Relaxed structures: P4/mmm MnPt(001) on Fm-3m Au(100)

1 cell of MnPt(001) on 2 of Au(100), with [1-10] along [001]; the film is strained by +2.9% and +2.9% in the plane and −3.2% along its normal. The learned potential PET-MAD placed the film on the substrate, for up to three pairs of terminations. DFT then relaxed up to 6 Å on each side of the interface, with the rest of the substrate held and the rest of the film rigid, and the same atoms of each slab alone.

The interface (12 Au, 8 Mn and 8 Pt atoms), relaxed in r2SCAN+rVV10:
28
Lattice="2.9074 2.9074 0 -2.9074 2.9074 0 0 0 38.4" pbc="T T F"
Au -1.451 4.355 6.958
Au 1.456 4.355 6.958
Au 0.001 2.9 8.995
Au 0.001 5.807 8.995
Au -1.447 1.457 11.063
Au -1.447 4.364 11.063
Au -2.897 2.913 13.104
Au 0.011 2.913 13.104
Au -1.439 1.46 15.147
Au -1.44 4.367 15.147
Au -2.89 2.913 17.244
Au 0.017 2.914 17.244
Mn -1.436 1.46 19.094
Mn -1.436 4.367 19.094
Pt -2.889 2.914 20.85
Pt 0.018 2.914 20.85
Mn -1.436 1.46 22.634
Mn -1.436 4.367 22.634
Pt -2.889 2.914 24.396
Pt 0.018 2.914 24.396
Mn -1.436 1.46 26.162
Mn -1.436 4.367 26.162
Pt -2.889 2.914 27.928
Pt 0.018 2.914 27.928
Mn -1.436 1.46 29.694
Mn -1.436 4.367 29.694
Pt -2.889 2.914 31.461
Pt 0.018 2.914 31.461

The strained slab of P4/mmm MnPt(001) alone (8 Mn and 8 Pt atoms), relaxed in r2SCAN+rVV10:
16
Lattice="2.9074 2.9074 0 -2.9074 2.9074 0 0 0 25.6" pbc="T T F"
Mn -1.435 1.46 6.616
Mn -1.435 4.367 6.616
Pt -2.889 2.914 8.338
Pt 0.018 2.914 8.338
Mn -1.435 1.46 10.152
Mn -1.435 4.367 10.152
Pt -2.889 2.914 11.917
Pt 0.018 2.914 11.917
Mn -1.435 1.46 13.683
Mn -1.435 4.367 13.683
Pt -2.889 2.914 15.45
Pt 0.018 2.914 15.45
Mn -1.435 1.46 17.216
Mn -1.435 4.367 17.216
Pt -2.889 2.914 18.982
Pt 0.018 2.914 18.982
